Relaxed structures from a DFT study of N on C's site at the C core of the basal 90° Shockley partial in SiC (P63mc)

They can include metastable forms and reference structures, such as a clean host or a free molecule. Learned potentials proposed many of the starting structures, and made any amorphous part.

The defect in the dipole's cell (C447NSi448, charge +1), relaxed in r2SCAN:
896
Lattice="19.5527 -20.1928 -1.5565 17.7566 20.1928 1.5522 0 0 12.3107" pbc="T T T"
C 8.884 -5.486 -0.054
Si 8.891 -2.361 -0.119
C 17.573 -17.965 -0.009
Si 19.368 -17.341 -0.003
C 19.452 -15.449 -0.005
Si 15.939 -14.791 -0.008
Si 21.242 -14.825 -0.005
C 15.968 -12.902 -0.01
C 21.282 -12.923 -0.009
Si 14.205 -12.269 -0.011
Si 19.512 -12.288 -0.009
Si 24.853 -12.317 -0.016
C 14.203 -10.396 -0.013
C 19.52 -10.396 -0.011
C 24.865 -10.404 -0.013
Si 12.428 -9.781 -0.014
Si 17.742 -9.764 -0.011
Si 23.084 -9.76 -0.011
Si 28.432 -9.77 -0.015
C 12.409 -7.907 -0.019
C 17.721 -7.872 -0.013
C 23.076 -7.848 -0.01
C 28.441 -7.838 -0.009
Si 8.882 -7.339 -0.031
Si 14.17 -7.276 -0.014
Si 19.49 -7.242 -0.012
Si 24.857 -7.206 -0.009
Si 30.233 -7.214 -0.016
C 14.129 -5.4 -0.014
C 19.438 -5.351 -0.012
C 24.83 -5.29 -0.005
C 30.258 -5.293 -0.02
Si 5.402 -4.811 -0.01
Si 10.629 -4.841 -0.028
Si 15.874 -4.745 -0.013
Si 21.202 -4.709 -0.012
Si 32.078 -4.695 -0.009
Si 26.618 -4.628 0.028
C 10.609 -2.981 -0.035
C 5.48 -2.926 -0.002
C 15.774 -2.854 -0.01
C 21.091 -2.812 -0.015
C 32.158 -2.786 -0.013
Si 3.778 -2.24 0.023
Si 13.986 -2.248 -0.013
Si 19.27 -2.199 -0.012
Si 24.65 -2.126 0.009
Si 30.373 -2.117 -0.027
C 13.791 -0.361 0.009
C 19.067 -0.313 -0.009
C 35.998 -0.305 0.001
Si 11.972 0.243 0.023
C 26.567 -2.688 0.085
C 4.035 -0.349 0.086
Si 5.912 0.233 0.141
Si 27.184 0.545 0.352
Si 9.32 0.182 1.271
C 8.046 -3.045 1.407
Si 25.072 0.537 1.414
C 8.959 2.076 1.431
C 20.226 -17.981 1.54
C 22.117 -15.468 1.536
C 16.803 -15.431 1.53
Si 23.919 -14.855 1.529
Si 18.584 -14.806 1.531
C 13.325 -12.879 1.529
C 18.621 -12.911 1.529
C 23.953 -12.943 1.525
Si 16.856 -12.278 1.528
Si 22.178 -12.298 1.529
C 11.548 -10.404 1.526
C 16.858 -10.396 1.526
C 22.19 -10.397 1.528
C 27.539 -10.415 1.524
Si 9.772 -9.799 1.524
Si 15.084 -9.771 1.526
Si 20.408 -9.763 1.528
Si 25.76 -9.762 1.526
C 9.762 -7.934 1.514
C 15.062 -7.889 1.523
C 20.391 -7.863 1.527
C 25.761 -7.837 1.529
Si 11.524 -7.307 1.52
Si 16.824 -7.254 1.526
Si 22.167 -7.23 1.528
Si 27.548 -7.197 1.534
C 6.247 -5.46 1.527
C 11.498 -5.439 1.517
C 16.773 -5.368 1.526
C 22.12 -5.333 1.528
C 27.556 -5.273 1.545
Si 8.018 -4.883 1.477
Si 13.236 -4.775 1.52
Si 18.527 -4.726 1.526
Si 23.893 -4.682 1.531
Si 29.382 -4.665 1.533
C 13.154 -2.885 1.524
C 18.415 -2.832 1.527
C 23.781 -2.784 1.532
C 29.451 -2.762 1.534
Si 11.376 -2.292 1.511
Si 16.611 -2.215 1.53
Si 21.943 -2.179 1.528
Si 33.111 -2.178 1.531
C 11.113 -0.409 1.545
C 16.399 -0.329 1.545
C 21.705 -0.294 1.525
C 33.347 -0.282 1.508
Si 19.901 0.33 1.532
Si 35.156 0.338 1.532
Si 29.928 0.402 1.519
C 14.387 2.179 1.538
C 19.732 2.221 1.535
C 24.918 2.384 1.549
Si 10.749 2.748 1.509
Si 16.158 2.822 1.536
Si 21.472 2.869 1.536
Si 31.859 2.9 1.545
C 5.247 4.691 1.543
C 10.686 4.651 1.527
C 16.071 4.712 1.537
C 21.4 4.751 1.542
C 31.92 4.783 1.545
Si 7.056 5.298 1.515
Si 12.469 5.31 1.534
Si 17.84 5.356 1.539
Si 23.148 5.408 1.549
Si 28.427 5.465 1.548
C 7.077 7.221 1.529
C 12.443 7.221 1.538
C 17.8 7.25 1.541
C 23.121 7.285 1.547
C 28.426 7.327 1.543
Si 10.654 7.846 1.536
Si 16.013 7.869 1.541
Si 21.342 7.89 1.544
Si 26.652 7.923 1.548
C 10.657 9.766 1.541
C 16.006 9.763 1.544
C 21.329 9.766 1.543
C 26.644 9.782 1.54
Si 14.228 10.398 1.543
Si 19.557 10.397 1.544
Si 24.867 10.39 1.542
C 14.249 12.306 1.547
C 19.569 12.287 1.547
C 24.865 12.258 1.54
Si 16.038 12.927 1.548
Si 21.344 12.899 1.547
C 2.878 -2.873 1.554
Si 6.354 -2.362 1.553
Si 27.658 -2.105 1.6
C 1.332 -0.318 1.56
Si 3.14 0.3 1.581
Si 14.572 0.287 1.564
C 3.347 2.191 1.561
C 30.083 2.29 1.557
Si 5.178 2.791 1.557
Si 26.666 2.999 1.597
C 26.667 4.849 1.571
C 16.091 14.823 1.553
C 21.383 14.781 1.55
Si 17.887 15.448 1.555
C 17.996 17.345 1.563
Si 16.249 17.992 1.558
C 28.154 -0.243 1.717
C 6.721 -0.53 1.796
C 8.248 -0.54 2.555
Si 8.791 -2.364 2.938
C 8.875 -5.481 3.032
Si 10.612 -4.823 3.047
C 10.565 -2.929 3.049
Si 24.686 -2.128 3.041
C 30.797 -0.251 3.019
C 24.417 -0.241 2.999
Si 22.556 0.362 3.044
Si 7.935 2.711 2.99
C 7.953 4.634 3.033
C 17.569 -17.964 3.07
Si 19.364 -17.34 3.075
C 19.449 -15.448 3.072
Si 15.949 -14.778 3.07
Si 21.24 -14.823 3.072
C 15.975 -12.895 3.068
C 21.281 -12.921 3.068
Si 14.208 -12.271 3.069
Si 19.51 -12.287 3.069
Si 24.855 -12.318 3.062
C 14.204 -10.399 3.066
C 19.519 -10.396 3.067
C 24.866 -10.404 3.065
Si 12.43 -9.785 3.062
Si 17.741 -9.765 3.066
Si 23.084 -9.761 3.067
Si 28.432 -9.769 3.065
C 12.414 -7.915 3.055
C 17.719 -7.873 3.065
C 23.076 -7.849 3.067
C 28.44 -7.837 3.074
Si 8.88 -7.338 3.052
Si 14.171 -7.276 3.059
Si 19.489 -7.243 3.066
Si 24.858 -7.207 3.068
Si 30.233 -7.214 3.076
C 14.129 -5.399 3.056
C 19.436 -5.352 3.066
C 24.832 -5.293 3.067
C 30.259 -5.293 3.084
Si 5.401 -4.821 3.078
Si 15.872 -4.743 3.063
Si 21.2 -4.711 3.066
Si 32.084 -4.702 3.076
Si 26.621 -4.631 3.073
C 5.48 -2.944 3.096
C 15.767 -2.85 3.065
C 21.086 -2.816 3.066
C 32.175 -2.803 3.081
C 26.574 -2.693 3.074
Si 3.772 -2.249 3.096
Si 13.972 -2.245 3.069
Si 19.267 -2.2 3.066
Si 30.405 -2.122 3.072
C 3.957 -0.352 3.126
C 13.691 -0.364 3.114
C 19.059 -0.315 3.064
C 35.991 -0.303 3.082
Si 0.497 0.321 3.102
Si 17.255 0.313 3.071
Si 32.557 0.367 3.058
C 6.061 2.126 3.084
C 11.662 2.12 3.076
C 17.078 2.205 3.071
C 22.361 2.247 3.076
C 32.705 2.257 3.08
C 27.528 2.376 3.144
Si 2.484 2.829 3.102
Si 13.455 2.781 3.078
Si 18.83 2.845 3.071
Si 24.073 2.934 3.099
Si 34.484 2.874 3.081
Si 29.279 3.004 3.091
C 13.379 4.679 3.074
C 18.746 4.731 3.076
C 24.035 4.802 3.098
C 29.3 4.852 3.083
Si 9.758 5.272 3.063
Si 15.159 5.334 3.077
Si 20.503 5.376 3.08
Si 31.071 5.442 3.083
Si 25.784 5.451 3.105
C 9.758 7.202 3.074
C 15.123 7.237 3.079
C 20.465 7.263 3.082
C 25.771 7.315 3.09
Si 7.978 7.855 3.071
Si 13.333 7.856 3.079
Si 18.684 7.879 3.08
Si 23.995 7.908 3.085
Si 29.311 7.927 3.082
C 13.331 9.764 3.082
C 18.672 9.765 3.082
C 23.983 9.773 3.081
Si 11.552 10.413 3.081
Si 16.898 10.398 3.083
Si 22.21 10.392 3.083
C 11.566 12.339 3.085
C 16.916 12.296 3.086
C 22.213 12.27 3.085
Si 13.364 12.946 3.085
Si 18.697 12.917 3.087
Si 23.985 12.868 3.08
C 13.407 14.849 3.088
C 18.748 14.807 3.092
Si 20.533 15.426 3.093
Si 15.218 15.464 3.091
C 15.32 17.365 3.094
Si 18.903 17.978 3.103
Si 5.751 0.236 3.175
Si 11.805 0.221 3.152
Si 27.864 0.57 3.428
Si 8.319 0.207 4.339
C 8.047 -3.013 4.522
Si 29.98 0.543 4.489
C 8.792 2.075 4.519
C 20.224 -17.978 4.614
Si 22.034 -17.359 4.62
C 22.116 -15.465 4.61
C 16.802 -15.433 4.609
Si 23.919 -14.852 4.605
Si 18.583 -14.808 4.611
C 13.322 -12.886 4.607
C 18.621 -12.912 4.608
C 23.952 -12.942 4.601
Si 16.856 -12.278 4.608
Si 22.178 -12.298 4.606
C 11.55 -10.405 4.603
C 16.858 -10.395 4.606
C 22.19 -10.397 4.606
C 27.538 -10.417 4.602
Si 9.773 -9.804 4.601
Si 15.083 -9.77 4.604
Si 20.409 -9.762 4.605
Si 25.76 -9.761 4.604
C 9.765 -7.943 4.589
C 15.06 -7.886 4.6
C 20.393 -7.861 4.605
C 25.76 -7.836 4.607
Si 11.526 -7.316 4.588
Si 16.823 -7.254 4.602
Si 22.17 -7.227 4.605
Si 27.543 -7.188 4.613
C 6.251 -5.464 4.608
C 11.504 -5.453 4.579
C 16.771 -5.369 4.602
C 22.127 -5.328 4.605
C 27.533 -5.25 4.624
Si 8.015 -4.87 4.569
Si 13.245 -4.793 4.597
Si 18.526 -4.727 4.603
Si 23.904 -4.675 4.605
Si 29.337 -4.615 4.61
C 2.88 -2.867 4.635
C 13.178 -2.913 4.601
C 18.415 -2.833 4.604
C 23.815 -2.768 4.596
C 29.334 -2.635 4.606
Si 11.408 -2.361 4.617
Si 6.366 -2.301 4.63
Si 16.613 -2.216 4.603
Si 21.955 -2.177 4.598
Si 33.122 -2.178 4.612
C 16.414 -0.329 4.605
C 21.711 -0.294 4.576
C 33.349 -0.284 4.609
Si 14.6 0.288 4.613
Si 19.904 0.33 4.592
Si 35.153 0.339 4.621
Si 25.12 0.393 4.592
C 3.362 2.187 4.646
C 14.405 2.181 4.607
C 19.73 2.221 4.608
C 24.962 2.286 4.628
C 30.136 2.389 4.622
Si 10.684 2.681 4.594
Si 5.199 2.779 4.643
Si 16.168 2.826 4.609
Si 21.467 2.869 4.612
Si 31.892 2.941 4.621
C 10.655 4.616 4.607
C 5.254 4.683 4.625
C 16.076 4.714 4.613
C 21.398 4.752 4.618
C 26.665 4.836 4.647
C 31.938 4.81 4.621
Si 7.063 5.287 4.596
Si 12.454 5.293 4.611
Si 17.843 5.358 4.616
Si 23.143 5.42 4.625
Si 28.427 5.454 4.631
C 7.08 7.215 4.608
C 12.436 7.213 4.615
C 17.802 7.252 4.619
C 23.117 7.292 4.624
C 28.427 7.32 4.623
Si 10.652 7.849 4.613
Si 16.015 7.87 4.618
Si 21.34 7.892 4.621
Si 26.652 7.921 4.626
C 10.657 9.768 4.618
C 16.007 9.764 4.621
C 21.327 9.767 4.622
C 26.644 9.779 4.617
Si 14.229 10.401 4.62
Si 19.556 10.397 4.622
Si 24.867 10.388 4.62
C 14.249 12.309 4.624
C 19.568 12.286 4.625
C 24.865 12.256 4.617
Si 16.038 12.928 4.625
Si 21.342 12.897 4.625
C 16.09 14.824 4.629
C 21.381 14.777 4.63
Si 17.887 15.449 4.632
C 17.995 17.348 4.64
Si 16.246 17.993 4.636
Si 27.386 -2.077 4.667
C 6.572 -0.405 4.723
C 1.348 -0.318 4.651
Si 3.17 0.297 4.682
Si 26.669 2.98 4.671
C 11.013 -0.532 4.814
C 26.898 -0.236 4.78
C 9.473 -0.558 5.541
Si 8.971 -2.387 5.987
C 17.573 -17.965 6.147
C 19.452 -15.449 6.15
Si 15.939 -14.791 6.147
C 15.969 -12.902 6.146
C 21.282 -12.922 6.146
Si 14.206 -12.269 6.144
Si 19.511 -12.287 6.146
Si 24.854 -12.318 6.14
C 14.204 -10.398 6.142
C 19.52 -10.396 6.144
C 24.866 -10.405 6.143
Si 12.429 -9.784 6.141
Si 17.742 -9.764 6.143
Si 23.084 -9.761 6.144
Si 28.432 -9.769 6.141
C 12.41 -7.911 6.136
C 17.72 -7.872 6.141
C 23.076 -7.848 6.145
C 28.441 -7.837 6.147
Si 8.881 -7.351 6.126
Si 14.17 -7.278 6.14
Si 19.49 -7.242 6.143
Si 24.857 -7.206 6.146
Si 30.233 -7.214 6.139
C 8.888 -5.504 6.101
C 14.13 -5.402 6.139
C 19.438 -5.351 6.142
C 30.258 -5.293 6.136
Si 10.643 -4.884 6.135
Si 5.403 -4.812 6.145
Si 15.875 -4.746 6.141
Si 21.203 -4.71 6.142
Si 32.078 -4.695 6.146
C 10.653 -3.054 6.141
C 15.779 -2.855 6.144
C 21.093 -2.813 6.138
C 32.158 -2.786 6.142
Si 13.993 -2.251 6.143
Si 19.272 -2.199 6.14
Si 30.373 -2.117 6.128
C 19.075 -0.313 6.138
C 24.257 -0.262 6.103
C 30.638 -0.221 6.083
Si 17.263 0.313 6.142
Si 22.499 0.356 6.127
Si 32.499 0.374 6.129
C 11.697 2.123 6.127
C 17.08 2.205 6.148
C 22.353 2.247 6.148
Si 7.955 2.716 6.109
Si 13.474 2.796 6.138
Si 18.833 2.844 6.15
C 7.96 4.638 6.135
C 13.387 4.689 6.148
Si 9.761 5.279 6.143
Si 19.367 -17.341 6.153
Si 21.242 -14.824 6.15
C 24.83 -5.29 6.15
Si 26.618 -4.628 6.184
C 5.482 -2.926 6.156
C 26.567 -2.688 6.241
Si 3.781 -2.239 6.18
Si 24.65 -2.126 6.164
C 13.8 -0.363 6.154
C 4.043 -0.347 6.244
C 35.996 -0.304 6.156
Si 12 0.231 6.187
Si 0.488 0.323 6.175
C 6.097 2.138 6.201
C 32.695 2.258 6.158
C 27.516 2.356 6.222
Si 24.069 2.938 6.15
Si 34.481 2.871 6.162
Si 29.27 2.956 6.176
C 18.747 4.73 6.155
C 24.032 4.803 6.158
C 29.294 4.824 6.169
Si 15.164 5.339 6.151
Si 20.504 5.375 6.158
Si 25.784 5.449 6.179
Si 31.064 5.432 6.161
C 9.759 7.206 6.151
C 15.126 7.24 6.156
C 20.466 7.263 6.16
C 25.771 7.313 6.167
Si 7.978 7.854 6.15
Si 13.335 7.857 6.153
Si 18.684 7.879 6.159
Si 23.995 7.907 6.163
Si 29.311 7.927 6.16
C 13.333 9.763 6.157
C 18.672 9.765 6.161
C 23.983 9.771 6.159
Si 11.554 10.408 6.159
Si 16.897 10.398 6.16
Si 22.21 10.391 6.161
C 11.572 12.328 6.163
C 16.915 12.297 6.164
C 22.214 12.269 6.162
Si 13.367 12.944 6.165
Si 18.697 12.918 6.165
Si 23.988 12.866 6.159
C 13.413 14.845 6.169
C 18.747 14.808 6.17
Si 20.533 15.429 6.172
Si 15.221 15.463 6.169
C 15.326 17.363 6.174
Si 18.904 17.979 6.184
Si 5.926 0.243 6.307
Si 27.185 0.545 6.508
Si 9.425 0.198 7.397
C 8.068 -3.028 7.534
Si 8.025 -4.875 7.621
Si 25.071 0.537 7.571
C 8.978 2.084 7.587
C 20.226 -17.981 7.695
Si 22.037 -17.364 7.7
C 22.117 -15.468 7.691
C 16.803 -15.431 7.686
Si 23.919 -14.856 7.685
Si 18.584 -14.807 7.687
C 13.325 -12.879 7.684
C 18.621 -12.912 7.685
C 23.952 -12.944 7.681
Si 16.856 -12.278 7.683
Si 22.178 -12.298 7.684
C 11.549 -10.404 7.683
C 16.859 -10.396 7.682
C 22.19 -10.397 7.683
C 27.539 -10.416 7.679
Si 9.772 -9.801 7.682
Si 15.084 -9.772 7.681
Si 20.408 -9.763 7.683
Si 25.76 -9.762 7.682
C 9.763 -7.937 7.673
C 15.062 -7.89 7.678
C 20.391 -7.863 7.683
C 25.761 -7.838 7.685
Si 11.528 -7.319 7.682
Si 16.824 -7.255 7.68
Si 22.167 -7.23 7.683
Si 27.548 -7.197 7.69
C 6.253 -5.456 7.68
C 11.509 -5.46 7.683
C 16.775 -5.37 7.68
C 22.12 -5.333 7.683
C 27.556 -5.273 7.701
Si 13.243 -4.784 7.679
Si 18.53 -4.727 7.681
Si 23.893 -4.682 7.686
Si 29.382 -4.665 7.688
C 2.876 -2.873 7.706
C 13.175 -2.894 7.684
C 18.423 -2.834 7.68
C 23.781 -2.784 7.687
C 29.45 -2.762 7.689
Si 6.371 -2.356 7.699
Si 11.405 -2.307 7.669
Si 16.623 -2.216 7.681
Si 21.943 -2.179 7.683
Si 33.111 -2.178 7.687
C 11.194 -0.419 7.71
C 1.328 -0.318 7.712
C 16.433 -0.33 7.684
C 21.705 -0.294 7.679
C 33.346 -0.282 7.664
Si 3.135 0.302 7.732
Si 14.628 0.291 7.689
Si 19.902 0.329 7.685
Si 35.155 0.338 7.687
Si 29.928 0.402 7.675
C 3.347 2.193 7.716
C 14.402 2.183 7.683
C 19.732 2.221 7.689
C 30.083 2.29 7.712
C 24.918 2.383 7.705
Si 5.18 2.796 7.713
Si 10.765 2.759 7.66
Si 16.167 2.827 7.687
Si 21.472 2.868 7.691
Si 31.859 2.9 7.701
C 5.247 4.694 7.7
C 10.692 4.659 7.68
C 16.076 4.716 7.691
C 21.401 4.751 7.697
C 26.667 4.849 7.727
C 31.92 4.782 7.7
Si 7.06 5.291 7.676
Si 12.474 5.316 7.688
Si 17.844 5.358 7.693
Si 23.148 5.408 7.705
Si 28.428 5.465 7.703
C 7.079 7.217 7.688
C 12.445 7.225 7.693
C 17.802 7.252 7.697
C 23.121 7.284 7.702
C 28.427 7.327 7.698
Si 10.655 7.847 7.692
Si 16.015 7.871 7.696
Si 21.343 7.889 7.699
Si 26.652 7.921 7.704
C 10.657 9.767 7.697
C 16.007 9.765 7.699
C 21.329 9.766 7.7
C 26.644 9.78 7.696
Si 14.228 10.399 7.699
Si 19.557 10.396 7.7
Si 24.867 10.386 7.698
C 14.249 12.307 7.703
C 19.569 12.287 7.703
C 24.864 12.252 7.696
Si 16.038 12.927 7.704
Si 21.344 12.899 7.702
C 16.09 14.823 7.708
C 21.384 14.78 7.706
Si 17.886 15.448 7.71
C 17.994 17.345 7.718
Si 16.248 17.992 7.713
Si 27.657 -2.105 7.756
Si 26.665 2.999 7.753
C 6.756 -0.525 7.945
C 28.154 -0.243 7.873
C 8.312 -0.538 8.694
Si 8.811 -2.361 9.074
C 17.569 -17.964 9.226
Si 19.364 -17.34 9.231
C 19.449 -15.448 9.227
Si 15.949 -14.778 9.225
Si 21.24 -14.824 9.227
C 15.975 -12.895 9.224
C 21.28 -12.922 9.223
Si 14.208 -12.271 9.224
Si 19.51 -12.288 9.224
Si 24.855 -12.319 9.217
C 14.205 -10.399 9.222
C 19.519 -10.396 9.223
C 24.867 -10.405 9.221
Si 12.431 -9.786 9.221
Si 17.741 -9.765 9.222
Si 23.084 -9.761 9.222
Si 28.432 -9.769 9.221
C 12.416 -7.917 9.218
C 17.719 -7.873 9.22
C 23.076 -7.849 9.222
C 28.441 -7.837 9.229
Si 8.88 -7.331 9.207
Si 14.173 -7.279 9.216
Si 19.489 -7.243 9.221
Si 24.858 -7.207 9.223
Si 30.233 -7.214 9.231
C 8.874 -5.469 9.186
C 14.136 -5.404 9.213
C 19.437 -5.353 9.221
C 24.832 -5.293 9.223
C 30.259 -5.293 9.24
Si 5.402 -4.817 9.227
Si 10.617 -4.824 9.201
Si 15.878 -4.746 9.219
Si 21.201 -4.711 9.222
Si 32.084 -4.702 9.232
Si 26.621 -4.631 9.229
C 5.482 -2.943 9.237
C 10.574 -2.934 9.195
C 15.785 -2.854 9.22
C 21.087 -2.817 9.221
C 32.175 -2.803 9.237
C 26.573 -2.693 9.23
Si 3.772 -2.249 9.243
Si 14 -2.245 9.22
Si 19.269 -2.201 9.222
Si 24.685 -2.128 9.197
Si 30.405 -2.122 9.227
C 13.805 -0.357 9.227
C 19.063 -0.316 9.22
C 30.797 -0.251 9.174
C 35.99 -0.303 9.236
C 24.415 -0.241 9.155
Si 11.973 0.251 9.223
Si 17.262 0.312 9.227
Si 22.554 0.362 9.201
Si 32.557 0.367 9.214
C 6.064 2.126 9.234
C 11.694 2.132 9.212
C 17.079 2.205 9.226
C 22.36 2.247 9.232
C 32.705 2.257 9.235
Si 7.951 2.678 9.15
Si 13.475 2.796 9.226
Si 18.831 2.845 9.227
Si 34.484 2.874 9.236
Si 29.279 3.004 9.246
C 7.961 4.613 9.197
C 13.389 4.688 9.227
C 18.747 4.731 9.232
C 29.3 4.852 9.238
Si 9.762 5.266 9.219
Si 15.165 5.34 9.232
Si 20.503 5.376 9.235
Si 31.071 5.442 9.238
C 9.758 7.198 9.23
C 15.126 7.241 9.235
C 20.466 7.263 9.238
C 25.771 7.314 9.246
Si 7.979 7.853 9.228
Si 13.334 7.857 9.235
Si 18.685 7.88 9.236
Si 23.995 7.908 9.242
Si 29.311 7.926 9.238
C 13.332 9.764 9.238
C 18.672 9.766 9.238
C 23.983 9.772 9.238
Si 11.552 10.412 9.237
Si 16.898 10.398 9.238
Si 22.21 10.392 9.238
C 11.566 12.339 9.241
C 16.916 12.297 9.242
C 22.215 12.271 9.24
Si 13.364 12.946 9.241
Si 18.697 12.917 9.243
Si 23.988 12.87 9.234
C 13.407 14.849 9.243
C 18.747 14.807 9.247
Si 20.532 15.426 9.247
Si 15.218 15.464 9.246
C 15.32 17.365 9.249
C 3.952 -0.352 9.267
Si 5.744 0.242 9.306
Si 0.496 0.321 9.256
C 27.528 2.376 9.3
Si 24.072 2.934 9.254
C 24.034 4.802 9.254
Si 25.784 5.451 9.261
Si 18.901 17.978 9.257
Si 27.864 0.57 9.584
Si 8.3 0.161 10.583
Si 29.98 0.543 10.644
C 9.764 -7.935 10.744
Si 11.525 -7.307 10.748
C 11.503 -5.438 10.74
Si 8.017 -4.848 10.723
C 8.048 -2.976 10.674
Si 11.419 -2.337 10.742
C 21.708 -0.294 10.734
Si 25.119 0.392 10.748
C 8.809 2.018 10.7
Si 10.702 2.66 10.743
Si 7.065 5.28 10.75
C 20.225 -17.979 10.769
Si 22.034 -17.362 10.774
C 22.116 -15.467 10.765
C 16.802 -15.433 10.765
Si 23.918 -14.855 10.759
Si 18.583 -14.808 10.767
C 13.322 -12.885 10.763
C 18.621 -12.912 10.764
C 23.952 -12.943 10.756
Si 16.856 -12.278 10.764
Si 22.178 -12.298 10.761
C 11.549 -10.404 10.759
C 16.858 -10.395 10.762
C 22.19 -10.397 10.761
C 27.538 -10.418 10.756
Si 9.773 -9.799 10.756
Si 15.084 -9.77 10.76
Si 20.409 -9.762 10.761
Si 25.76 -9.762 10.759
C 15.062 -7.887 10.758
C 20.393 -7.861 10.76
C 25.76 -7.836 10.763
Si 16.824 -7.254 10.759
Si 22.17 -7.227 10.761
Si 27.543 -7.188 10.768
C 6.255 -5.453 10.761
C 16.773 -5.37 10.759
C 22.127 -5.327 10.761
C 27.533 -5.25 10.779
Si 13.251 -4.791 10.751
Si 18.528 -4.727 10.76
Si 23.904 -4.675 10.76
Si 29.337 -4.615 10.765
C 2.882 -2.866 10.786
C 13.189 -2.918 10.75
C 18.418 -2.834 10.761
C 23.815 -2.768 10.752
C 29.334 -2.635 10.762
Si 6.349 -2.294 10.772
Si 16.618 -2.216 10.763
Si 21.954 -2.177 10.755
Si 33.122 -2.179 10.768
Si 27.386 -2.077 10.822
C 11.389 -0.504 10.773
C 6.524 -0.402 10.839
C 1.348 -0.319 10.804
C 16.424 -0.33 10.768
C 33.35 -0.284 10.765
Si 3.17 0.295 10.831
Si 14.616 0.29 10.773
Si 19.9 0.329 10.752
Si 35.154 0.339 10.777
C 3.362 2.185 10.799
C 14.406 2.183 10.765
C 19.727 2.22 10.766
C 24.962 2.286 10.784
C 30.136 2.389 10.778
Si 5.2 2.775 10.795
Si 16.169 2.826 10.767
Si 21.466 2.868 10.768
Si 31.892 2.941 10.776
Si 26.668 2.98 10.826
C 10.658 4.602 10.758
C 5.254 4.681 10.779
C 16.078 4.715 10.769
C 21.398 4.752 10.774
C 26.665 4.836 10.802
C 31.938 4.81 10.776
Si 12.455 5.289 10.765
Si 17.844 5.358 10.772
Si 23.142 5.42 10.781
Si 28.427 5.454 10.786
C 7.08 7.211 10.762
C 12.436 7.21 10.77
C 17.802 7.252 10.774
C 23.117 7.292 10.78
C 28.427 7.32 10.779
Si 10.652 7.846 10.768
Si 16.016 7.87 10.774
Si 21.34 7.893 10.777
Si 26.652 7.921 10.782
C 10.657 9.766 10.774
C 16.007 9.765 10.776
C 21.328 9.768 10.777
C 26.644 9.78 10.774
Si 14.229 10.401 10.776
Si 19.556 10.397 10.778
Si 24.868 10.39 10.775
C 14.249 12.309 10.779
C 19.568 12.286 10.781
C 24.866 12.259 10.773
Si 16.038 12.928 10.781
Si 21.343 12.898 10.78
C 16.09 14.824 10.784
C 21.383 14.778 10.784
Si 17.887 15.449 10.787
C 17.995 17.348 10.795
Si 16.246 17.993 10.79
C 26.897 -0.236 10.935
N 8.957 -0.596 12.038
C 30.639 -0.221 12.238
C 24.256 -0.262 12.258
Si 0.492 0.322 12.331
Si 17.251 0.312 12.311
Si 22.498 0.355 12.283
Si 32.499 0.374 12.285
C 11.692 2.126 12.289
C 17.075 2.204 12.309
C 22.353 2.247 12.304
C 32.695 2.257 12.313
Si 7.95 2.708 12.267
Si 13.471 2.793 12.297
Si 18.83 2.843 12.308
Si 24.069 2.938 12.306
Si 34.481 2.871 12.318
Si 29.27 2.956 12.332
C 7.959 4.63 12.287
C 13.385 4.685 12.305
C 18.746 4.729 12.311
C 24.032 4.803 12.313
C 29.294 4.824 12.324
Si 9.761 5.269 12.296
Si 15.163 5.337 12.307
Si 20.503 5.375 12.314
Si 25.784 5.449 12.334
Si 31.064 5.432 12.317
C 9.759 7.2 12.305
C 15.125 7.239 12.311
C 20.465 7.263 12.315
C 25.771 7.313 12.323
Si 7.978 7.853 12.303
Si 13.334 7.854 12.309
Si 18.684 7.879 12.314
Si 23.995 7.908 12.319
Si 29.311 7.928 12.316
C 13.333 9.761 12.313
C 18.672 9.765 12.316
C 23.984 9.773 12.315
Si 11.554 10.407 12.314
Si 16.897 10.398 12.316
Si 22.211 10.394 12.316
C 11.572 12.327 12.318
C 16.916 12.297 12.319
C 22.216 12.273 12.318
Si 13.367 12.943 12.32
Si 18.697 12.918 12.32
Si 23.99 12.873 12.313
C 13.413 14.845 12.324
C 18.748 14.808 12.325
Si 20.534 15.429 12.326
Si 15.221 15.463 12.325
C 15.327 17.363 12.329
Si 18.905 17.978 12.337
C 6.094 2.131 12.353
C 27.517 2.356 12.377
